Relaxed structures from a DFT study of Al on Au's site in Au (Fm-3m)

They can include metastable forms and reference structures, such as a clean host or a free molecule. Learned potentials proposed many of the starting structures, and made any amorphous part.

A periodic cell (AlAu215), relaxed in r2SCAN:
216
Lattice="0 12.3734 12.3734 12.3734 0 12.3734 12.3734 12.3734 0" pbc="T T T"
Al 0 0 0
Au 2.025 2.025 0
Au 4.116 4.116 0
Au 6.187 6.187 0
Au 8.258 8.258 0
Au 10.349 10.349 0
Au 2.025 0 2.025
Au 0 2.025 2.025
Au 12.373 10.349 2.025
Au 10.349 12.373 2.025
Au 4.116 2.058 2.058
Au 2.058 4.116 2.058
Au 6.184 4.125 2.062
Au 4.125 6.184 2.062
Au 8.249 6.189 2.062
Au 6.189 8.249 2.062
Au 10.315 8.257 2.058
Au 8.257 10.315 2.058
Au 4.116 0 4.116
Au 2.058 2.058 4.116
Au 6.184 2.062 4.125
Au 0 4.116 4.116
Au 4.123 4.123 4.123
Au 8.249 4.125 4.125
Au 2.062 6.184 4.125
Au 6.187 6.187 4.124
Au 10.311 6.189 4.125
Au 4.125 8.249 4.125
Au 8.25 8.25 4.123
Au 12.373 8.258 4.116
Au 6.189 10.311 4.125
Au 10.315 10.315 4.116
Au 14.432 10.315 4.116
Au 8.258 12.373 4.116
Au 12.373 12.373 4.149
Au 10.315 14.432 4.116
Au 6.187 0 6.187
Au 4.125 2.062 6.184
Au 8.249 2.062 6.189
Au 2.062 4.125 6.184
Au 6.187 4.124 6.187
Au 10.311 4.125 6.189
Au 0 6.187 6.187
Au 4.124 6.187 6.187
Au 8.249 6.187 6.187
Au 12.373 6.187 6.187
Au 2.062 8.249 6.189
Au 6.187 8.249 6.187
Au 10.311 8.249 6.184
Au 4.125 10.311 6.189
Au 8.249 10.311 6.184
Au 12.373 10.306 6.188
Au 6.187 12.373 6.187
Au 10.306 12.373 6.188
Au 14.441 12.373 6.188
Au 12.373 14.441 6.188
Au 6.189 2.062 8.249
Au 4.125 4.125 8.249
Au 8.25 4.123 8.25
Au 2.062 6.189 8.249
Au 6.187 6.187 8.249
Au 10.311 6.184 8.249
Au 4.123 8.25 8.25
Au 8.249 8.249 8.249
Au 12.373 8.248 8.248
Au 16.498 8.249 8.249
Au 6.184 10.311 8.249
Au 10.31 10.31 8.249
Au 14.436 10.31 8.249
Au 8.248 12.373 8.248
Au 12.373 12.373 8.248
Au 16.499 12.373 8.248
Au 10.31 14.436 8.249
Au 14.436 14.436 8.249
Au 8.249 16.498 8.249
Au 12.373 16.499 8.248
Au 8.258 0 8.258
Au 10.315 2.058 8.257
Au 12.373 4.116 8.258
Au 0 8.258 8.258
Au 2.058 10.315 8.257
Au 4.116 12.373 8.258
Au 10.349 0 10.349
Au 12.373 2.025 10.349
Au 8.257 2.058 10.315
Au 6.189 4.125 10.311
Au 10.315 4.116 10.315
Au 14.432 4.116 10.315
Au 4.125 6.189 10.311
Au 8.249 6.184 10.311
Au 12.373 6.188 10.306
Au 6.184 8.249 10.311
Au 10.31 8.249 10.31
Au 14.436 8.249 10.31
Au 2.058 8.257 10.315
Au 0 10.349 10.349
Au 4.116 10.315 10.315
Au 8.249 10.31 10.31
Au 12.373 10.311 10.311
Au 16.498 10.31 10.31
Au 20.631 10.315 10.315
Au 2.025 12.373 10.349
Au 6.188 12.373 10.306
Au 10.311 12.373 10.311
Au 14.436 12.373 10.311
Au 18.559 12.373 10.306
Au 4.116 14.432 10.315
Au 8.249 14.436 10.31
Au 12.373 14.436 10.311
Au 16.498 14.436 10.31
Au 10.31 16.498 10.31
Au 14.436 16.498 10.31
Au 12.373 18.559 10.306
Au 10.315 20.631 10.315
Au 10.349 2.025 12.373
Au 8.258 4.116 12.373
Au 12.373 4.149 12.373
Au 6.187 6.187 12.373
Au 10.306 6.188 12.373
Au 14.441 6.188 12.373
Au 8.248 8.248 12.373
Au 12.373 8.248 12.373
Au 16.499 8.248 12.373
Au 4.116 8.258 12.373
Au 2.025 10.349 12.373
Au 6.188 10.306 12.373
Au 10.311 10.311 12.373
Au 14.436 10.311 12.373
Au 18.559 10.306 12.373
Au 4.149 12.373 12.373
Au 8.248 12.373 12.373
Au 12.373 12.373 12.373
Au 16.499 12.373 12.373
Au 20.598 12.373 12.373
Au 6.188 14.441 12.373
Au 10.311 14.436 12.373
Au 14.436 14.436 12.373
Au 18.559 14.441 12.373
Au 8.248 16.499 12.373
Au 12.373 16.499 12.373
Au 16.499 16.499 12.373
Au 10.306 18.559 12.373
Au 14.441 18.559 12.373
Au 12.373 20.598 12.373
Au 10.315 4.116 14.432
Au 12.373 6.188 14.441
Au 10.31 8.249 14.436
Au 14.436 8.249 14.436
Au 4.116 10.315 14.432
Au 8.249 10.31 14.436
Au 12.373 10.311 14.436
Au 16.498 10.31 14.436
Au 6.188 12.373 14.441
Au 10.311 12.373 14.436
Au 14.436 12.373 14.436
Au 18.559 12.373 14.441
Au 8.249 14.436 14.436
Au 12.373 14.436 14.436
Au 16.498 14.436 14.436
Au 20.631 14.432 14.432
Au 10.31 16.498 14.436
Au 14.436 16.498 14.436
Au 18.563 16.498 14.436
Au 12.373 18.559 14.441
Au 16.498 18.563 14.436
Au 20.622 18.558 14.436
Au 14.432 20.631 14.432
Au 18.558 20.622 14.436
Au 8.249 8.249 16.498
Au 12.373 8.248 16.499
Au 10.31 10.31 16.498
Au 14.436 10.31 16.498
Au 8.248 12.373 16.499
Au 12.373 12.373 16.499
Au 16.499 12.373 16.499
Au 10.31 14.436 16.498
Au 14.436 14.436 16.498
Au 18.563 14.436 16.498
Au 12.373 16.499 16.499
Au 16.498 16.498 16.498
Au 20.623 16.497 16.497
Au 14.436 18.563 16.498
Au 18.56 18.56 16.498
Au 22.685 18.558 16.498
Au 16.497 20.623 16.497
Au 18.558 22.685 16.498
Au 12.373 10.306 18.559
Au 10.306 12.373 18.559
Au 14.441 12.373 18.559
Au 12.373 14.441 18.559
Au 16.498 14.436 18.563
Au 20.622 14.436 18.558
Au 14.436 16.498 18.563
Au 18.56 16.498 18.56
Au 22.685 16.498 18.558
Au 16.498 18.56 18.56
Au 20.622 18.56 18.56
Au 14.436 20.622 18.558
Au 18.56 20.622 18.56
Au 22.685 20.622 18.563
Au 16.498 22.685 18.558
Au 20.622 22.685 18.563
Au 10.315 10.315 20.631
Au 12.373 12.373 20.598
Au 14.432 14.432 20.631
Au 18.558 14.436 20.622
Au 16.497 16.497 20.623
Au 14.436 18.558 20.622
Au 18.56 18.56 20.622
Au 22.685 18.563 20.622
Au 20.623 20.623 20.623
Au 18.563 22.685 20.622
Au 18.558 16.498 22.685
Au 16.498 18.558 22.685
Au 20.622 18.563 22.685
Au 18.563 20.622 22.685
